Relaxed crystal structures

Zn(OH)2 (P212121), relaxed in PBE:
{"group": "P2_12_12_1", "cell": {"a": 4.887, "b": 5.111, "c": 8.664}, "sites": [["Zn", "4a", 0.072, 0.6468, 0.6235], ["O", "4a", 0.1169, 0.1125, 0.0784], ["O", "4a", 0.1813, 0.3193, 0.7268], ["H", "4a", 0.9679, 0.1375, 0.1559], ["H", "4a", 0.2513, 0.1806, 0.6563]]}

H3Si2BO4 (I41), relaxed in PBE:
{"group": "I4_1", "cell": {"a": 12.371, "c": 7.393}, "sites": [["Si", "8b", 0.8167, 0.1217, 0.0329], ["O", "8b", 0.8589, 0.2382, 0.109], ["O", "8b", 0.9206, 0.0516, 0.9569], ["H", "8b", 0.7592, 0.0614, 0.1767], ["B", "4a", 0, 0, 0.0516], ["H", "4a", 0, 0, 0.2152]]}

H6Si5O7 (C2), relaxed in PBE:
{"group": "C2", "cell": {"a": 12.76, "b": 6.566, "c": 8.126, "beta": 110.29}, "sites": [["Si", "4c", 0.8125, 0.1569, 0.2556], ["Si", "4c", 0.8679, 0.3248, 0.9292], ["Si", "2b", 0, 0.8721, 0.5], ["O", "2a", 0, 0.3846, 0], ["O", "4c", 0.8243, 0.2913, 0.0941], ["O", "4c", 0.7005, 0.0154, 0.1883], ["O", "4c", 0.9242, 0.015, 0.3356], ["H", "4c", 0.8013, 0.2978, 0.3902], ["H", "4c", 0.8486, 0.1392, 0.8196], ["H", "4c", 0.9259, 0.7462, 0.5656]]}

H5B7O8 (C2), relaxed in PBE:
{"group": "C2", "cell": {"a": 15.207, "b": 6.362, "c": 11.837, "beta": 132}, "sites": [["B", "4c", 0.8376, 0.0858, 0.1407], ["B", "4c", 0.8628, 0.4038, 0.0427], ["B", "4c", 0.9922, 0.0088, 0.4173], ["B", "2a", 0, 0.3608, 0], ["O", "4c", 0.9023, 0.237, 0.1402], ["O", "4c", 0.734, 0.0158, 0.0048], ["O", "4c", 0.8787, -0.0026, 0.2738], ["O", "4c", 0.9269, 0.4744, 0.0066], ["H", "4c", 0.0804, 0.0113, 0.4368], ["H", "2a", 0, 0.1721, 0], ["H", "2b", 0, 0.1648, 0.5], ["H", "2b", 0, 0.8539, 0.5]]}
